Relaxed surfaces of NiNb3 (Fm-3m)

Miller indices refer to the conventional cell with roughly a = 6.3 Å. A slab's termination, or an adsorbate's site, needn't be the most stable one. Unless it was free, the lattice is the bulk crystal's, which may come from another functional.

A (110) slab (24 Nb and 8 Ni atoms), relaxed in RPBE:
32
Lattice="7.8811 0 0 2.627 7.4314 0 0 0 21.6052" pbc="T T F"
Nb 6.568 1.858 7.362
Nb 3.941 5.574 7.362
Nb 1.309 0.926 7.503
Nb 3.945 2.79 7.503
Nb 6.563 4.641 7.503
Nb 9.199 6.506 7.503
Ni 3.941 0 7.558
Ni 1.314 3.716 7.558
Nb 5.286 0.952 9.613
Nb 7.849 2.764 9.613
Nb 2.659 4.667 9.613
Nb 5.222 6.48 9.613
Ni 0 0 9.711
Nb 2.627 1.858 9.68
Ni 5.254 3.716 9.711
Nb 7.881 5.574 9.68
Ni 3.941 0 11.894
Nb 6.568 1.858 11.926
Ni 1.314 3.716 11.894
Nb 3.941 5.574 11.926
Nb 1.345 0.952 11.993
Nb 3.909 2.764 11.993
Nb 6.599 4.667 11.993
Nb 9.163 6.48 11.993
Ni 0 0 14.047
Ni 5.254 3.716 14.047
Nb 5.25 0.926 14.102
Nb 7.886 2.79 14.102
Nb 2.623 4.641 14.102
Nb 5.259 6.506 14.102
Nb 2.627 1.858 14.244
Nb 7.881 5.574 14.244

A (110) slab with OH added as an adsorbate (1 H, 24 Nb, 8 Ni and 1 O atoms), relaxed in RPBE with the first 16 atoms held:
34
Lattice="7.8811 0 0 2.627 7.4314 0 0 0 21.6052" pbc="T T F"
Nb 6.568 1.858 6.112
Nb 3.941 5.574 6.112
Ni 3.941 0 6.308
Nb 1.309 0.926 6.253
Nb 3.945 2.79 6.253
Ni 1.314 3.716 6.308
Nb 6.563 4.641 6.253
Nb 9.199 6.506 6.253
Nb 5.286 0.952 8.363
Nb 2.627 1.858 8.43
Nb 7.849 2.764 8.363
Nb 2.659 4.667 8.363
Nb 7.881 5.574 8.43
Nb 5.222 6.48 8.363
Ni 0 0 8.461
Ni 5.254 3.716 8.461
Ni 1.317 3.714 10.622
Ni 6.568 7.428 10.622
Nb 1.366 0.947 10.745
Nb 6.569 1.856 10.66
Nb 3.941 5.573 10.706
Nb 9.16 6.459 10.745
Nb 3.892 2.762 10.751
Nb 6.608 4.683 10.751
Ni 7.803 0.112 12.728
Ni 5.332 3.607 12.735
Nb 5.222 0.898 12.823
Nb 7.922 2.806 12.824
Nb 2.662 4.673 12.94
Nb 5.217 6.479 12.941
Nb 2.633 1.837 12.99
Nb 7.899 5.561 12.99
O 3.917 5.608 14.42
H 3.47 6.24 15.014
